Relaxed crystal structures

Tl3GdO4 (R-3m), relaxed in r2SCAN:
{"group": "R-3m", "cell": {"a": 3.508, "c": 38.406}, "sites": [["Gd", "3a", 0, 0, 0], ["Tl", "3b", 0, 0, 0.5], ["Tl", "6c", 0, 0, 0.249], ["O", "6c", 0, 0, 0.1366], ["O", "6c", 0, 0, 0.363]]}

Na3GdO2(O2) (P63/mmc), relaxed in r2SCAN:
{"group": "P6_3/mmc", "cell": {"a": 3.541, "c": 19.382}, "sites": [["Gd", "2a", 0, 0, 0], ["Na", "4f", "1/3", "2/3", 0.6409], ["Na", "2c", "1/3", "2/3", 0.25], ["O", "4f", "1/3", "2/3", 0.0598], ["O", "4e", 0, 0, 0.2099]]}

K2GdO3 (P2/m), relaxed in r2SCAN:
{"group": "P2/m", "cell": {"a": 5.957, "b": 3.596, "c": 9.87, "beta": 99.93}, "sites": [["Gd", "1a", 0, 0, 0], ["Gd", "1e", 0.5, 0.5, 0], ["O", "2m", 0.6966, 0, 0.1185], ["O", "2n", 0.2013, 0.5, 0.1228], ["K", "2m", 0.4199, 0, 0.317], ["K", "2n", 0.9199, 0.5, 0.3216], ["O", "2m", 0.1236, 0, 0.4905]]}

Na7Gd3O6(O2)2 (P-3m1), relaxed in r2SCAN:
{"group": "P-3m1", "cell": {"a": 3.522, "c": 24.895}, "sites": [["Gd", "1a", 0, 0, 0], ["Gd", "2d", "1/3", "2/3", 0.2193], ["Na", "2d", "1/3", "2/3", 0.8904], ["Na", "2c", 0, 0, 0.3293], ["Na", "2d", "1/3", "2/3", 0.5855], ["Na", "1b", 0, 0, 0.5], ["O", "2d", "1/3", "2/3", 0.0468], ["O", "2c", 0, 0, 0.1724], ["O", "2d", "1/3", "2/3", 0.7339], ["O", "2d", "1/3", "2/3", 0.3833], ["O", "2d", "1/3", "2/3", 0.4457]]}

Rb3Gd2O5 (P2/m), relaxed in r2SCAN:
{"group": "P2/m", "cell": {"a": 6.091, "b": 3.593, "c": 16.972, "beta": 98.14}, "sites": [["Rb", "1a", 0, 0, 0], ["Rb", "1e", 0.5, 0.5, 0], ["Rb", "2m", 0.4889, 0, 0.3866], ["Rb", "2n", 0.9951, 0.5, 0.3875], ["Gd", "2m", 0.7455, 0, 0.1948], ["Gd", "2n", 0.2447, 0.5, 0.1928], ["O", "2m", 0.3867, 0, 0.1241], ["O", "2n", 0.8805, 0.5, 0.1256], ["O", "2m", 0.1101, 0, 0.2602], ["O", "2n", 0.6019, 0.5, 0.265], ["O", "2m", 0.875, 0, 0.4936]]}

Cs3Gd2O5 (Pm), relaxed in r2SCAN:
{"group": "Pm", "cell": {"a": 6.225, "b": 3.648, "c": 17.794, "beta": 92.22}, "sites": [["Cs", "1a", 0.3333, 0, 0], ["Cs", "1b", 0.8342, 0.5, 0.0001], ["Cs", "1a", 0.7137, 0, 0.3818], ["Cs", "1b", 0.2177, 0.5, 0.3854], ["Cs", "1a", 0.6268, 0, 0.6184], ["Cs", "1b", 0.1261, 0.5, 0.6148], ["Gd", "1a", 0.0229, 0, 0.1924], ["Gd", "1b", 0.5221, 0.5, 0.191], ["Gd", "1a", 0.9791, 0, 0.8077], ["Gd", "1b", 0.4793, 0.5, 0.8089], ["O", "1a", 0.6855, 0, 0.1274], ["O", "1b", 0.1777, 0.5, 0.1288], ["O", "1a", 0.3672, 0, 0.2526], ["O", "1b", 0.8578, 0.5, 0.2578], ["O", "1a", 0.0524, 0, 0.4909], ["O", "1a", 0.2866, 0, 0.5091], ["O", "1a", 0.3113, 0, 0.7464], ["O", "1b", 0.7995, 0.5, 0.7431], ["O", "1a", 0.6562, 0, 0.8726], ["O", "1b", 0.1488, 0.5, 0.8711]]}

GdIn3O6 (P-3m1), relaxed in r2SCAN:
{"group": "P-3m1", "cell": {"a": 3.597, "c": 12.46}, "sites": [["Gd", "1a", 0, 0, 0], ["In", "1b", 0, 0, 0.5], ["In", "2d", "1/3", "2/3", 0.254], ["O", "2c", 0, 0, 0.2519], ["O", "2d", "1/3", "2/3", 0.0834], ["O", "2d", "1/3", "2/3", 0.4253]]}

Rb3Gd2O5 (Pm), relaxed in r2SCAN:
{"group": "Pm", "cell": {"a": 6.081, "b": 3.593, "c": 16.804, "beta": 90.94}, "sites": [["Rb", "1a", 0.3333, 0, 0], ["Rb", "1b", 0.8358, 0.5, 0], ["Rb", "1a", 0.6888, 0, 0.3871], ["Rb", "1b", 0.1936, 0.5, 0.387], ["Rb", "1a", 0.6538, 0, 0.6131], ["Rb", "1b", 0.1568, 0.5, 0.6127], ["Gd", "1a", 0.0114, 0, 0.1946], ["Gd", "1b", 0.5116, 0.5, 0.1926], ["Gd", "1a", 0.994, 0, 0.8054], ["Gd", "1b", 0.4942, 0.5, 0.8073], ["O", "1a", 0.6775, 0, 0.1239], ["O", "1b", 0.1704, 0.5, 0.1255], ["O", "1a", 0.3535, 0, 0.2601], ["O", "1b", 0.8434, 0.5, 0.265], ["O", "1a", 0.0484, 0, 0.4957], ["O", "1a", 0.2963, 0, 0.5037], ["O", "1a", 0.33, 0, 0.7396], ["O", "1b", 0.8195, 0.5, 0.7351], ["O", "1a", 0.6662, 0, 0.876], ["O", "1b", 0.1592, 0.5, 0.8744]]}

Rb3Gd2O5 (P2/m), relaxed in r2SCAN:
{"group": "P2/m", "cell": {"a": 6.095, "b": 7.093, "c": 10.401, "beta": 100.98}, "sites": [["Gd", "1a", 0, 0, 0], ["Gd", "1b", 0, 0.5, 0], ["Gd", "2j", 0.5, 0.2534, 0], ["O", "2m", 0.7032, 0, 0.1177], ["O", "2n", 0.7071, 0.5, 0.1105], ["O", "4o", 0.2017, 0.2447, 0.1137], ["Rb", "2m", 0.4336, 0, 0.3121], ["Rb", "4o", 0.9321, 0.2554, 0.3056], ["O", "2m", 0.1236, 0, 0.4989]]}
